Relaxed structures: Fm-3m Au(110) on R-3m RbSmS2(10-14)

3 cells of Au(110) on 1 of RbSmS2(10-14), with [001] along [1-210]; the film is strained by +3.2% and +0.7% in the plane and −2.2% along its normal. The learned potential PET-MAD placed the film on the substrate, for up to three pairs of terminations. DFT then relaxed up to 6 Å on each side of the interface, with the rest of the substrate held and the rest of the film rigid, and the same atoms of each slab alone.

The interface (Au24Rb6S12Sm6), relaxed in r2SCAN+rVV10:
48
Lattice="4.1383 0 0 0 9.0048 0 0 0 40.32" pbc="T T F"
S 0.002 2.267 6.525
Rb 2.074 8.538 6.504
Sm 2.068 3.978 6.946
S 0.002 5.889 6.941
S 2.07 4.085 9.572
Rb 0.001 1.409 9.68
Sm 4.138 5.984 9.689
S 2.069 7.82 9.906
S 0 5.892 12.457
Rb 2.069 3.299 12.67
Sm 2.069 7.802 12.67
S 0 0.707 12.884
S 2.069 7.793 15.494
Sm 0 0.699 15.708
Rb 0 5.201 15.708
S 2.069 2.609 15.921
S 0.002 0.644 18.508
Sm 2.072 2.557 18.72
Rb 2.073 7.042 18.652
S 0.003 4.435 18.983
S 2.074 2.497 21.525
S 2.073 6.282 21.687
Rb 0.004 8.925 21.744
Sm 0.004 4.421 21.814
Au 2.075 2.67 23.993
Au 2.075 5.842 24.066
Au 2.075 8.751 24.345
Au 0.006 4.233 25.206
Au 0.006 1.283 25.368
Au 0.006 7.231 25.428
Au 2.075 2.756 26.783
Au 2.075 5.68 26.81
Au 2.075 8.731 27.028
Au 0.006 4.209 28.241
Au 0.006 1.282 28.271
Au 0.006 7.157 28.285
Au 2.075 2.711 29.716
Au 2.075 5.713 29.716
Au 2.075 8.714 29.716
Au 0.005 1.21 31.082
Au 0.005 4.212 31.082
Au 0.005 7.213 31.082
Au 2.076 2.708 32.666
Au 2.076 5.71 32.666
Au 2.076 8.712 32.666
Au 0.008 1.208 33.851
Au 0.008 4.209 33.851
Au 0.008 7.211 33.851

The strained slab of Fm-3m Au(110) alone (Au24), relaxed in r2SCAN+rVV10:
24
Lattice="4.1383 0 0 0 9.0048 0 0 0 23.04" pbc="T T F"
Au 2.075 2.717 6.65
Au 2.075 5.719 6.65
Au 2.075 8.72 6.65
Au 0.005 1.216 7.837
Au 0.005 4.218 7.837
Au 0.005 7.22 7.837
Au 2.073 2.717 9.409
Au 2.073 5.719 9.409
Au 2.073 8.72 9.409
Au 0.004 1.216 10.762
Au 0.004 4.218 10.762
Au 0.004 7.219 10.762
Au 2.073 2.716 12.25
Au 2.073 5.718 12.25
Au 2.073 8.72 12.25
Au 0.003 1.215 13.616
Au 0.003 4.217 13.616
Au 0.003 7.218 13.616
Au 2.074 2.714 15.2
Au 2.074 5.715 15.2
Au 2.074 8.717 15.2
Au 0.006 1.213 16.384
Au 0.006 4.214 16.384
Au 0.006 7.216 16.384
